Computed properties of NaY3HgP4 (P-43m)

The formula and the starting structure were drawn at random, so another structure may well be more stable.

How was it computed?
The geometry is from PBE (420 eV cutoff) under symmetry constraints. Single-point runs followed with the hybrid HSE06. Values from the machine-learned potential MACE-MPA-0 follow a separate relaxation.

Computing times, on virtual CPUs of a shared Intel Xeon (Granite Rapids) server
Method | k-points | One run
PBE | 4×4×4 | 27 s on 1 CPU
r2SCAN | 4×4×4 | 17 s on 1 CPU
HSE06 | 3×3×3 | 2.9 min on 1 CPU
MACE-MPA-0 | n/a | under 1 s on 1 CPU
One run is the wall time to compute the 9-atom cell from scratch, at fixed geometry with those k-points, plus any analysis of its bands, orbitals and charges, which differs between methods.

Spin-orbit coupling is left out of the properties listed below, though the crystal holds Hg. The formation energy's elemental references include orthorhombic P.

Where are the atoms?
The crystal is cubic, P-43m (No. 215), with a = 6.362 Å. Its sites are Na 1b (1/2, 1/2, 1/2); P 4e (0.250, 0.250, 0.250); Y 3c (0, 1/2, 1/2); Hg 1a (0, 0, 0). Hg has 4 P at 2.76 Å.

What does the calculation predict?
Band gap (eV): PBE gives 0.55, HSE06 gives 1.24
Formation energy (eV/atom): PBE gives −0.652, MACE-MPA-0 gives −0.636
Volume per atom (Å³): PBE gives 28.61, MACE-MPA-0 gives 27.80
Bulk modulus (GPa): PBE gives 44, MACE-MPA-0 gives 54
Harmonic-mean electron mass (m_e): PBE gives 0.132
Shear modulus (GPa): PBE gives 16, MACE-MPA-0 gives 17
Highest TO phonon at Γ (cm⁻¹): PBE gives 279, MACE-MPA-0 gives 301

In PBE the gap is direct; the conduction edge is mainly Y d and Hg s.

What is known of its stability?
At 0 K, PBE finds no imaginary vibration at the zone centre.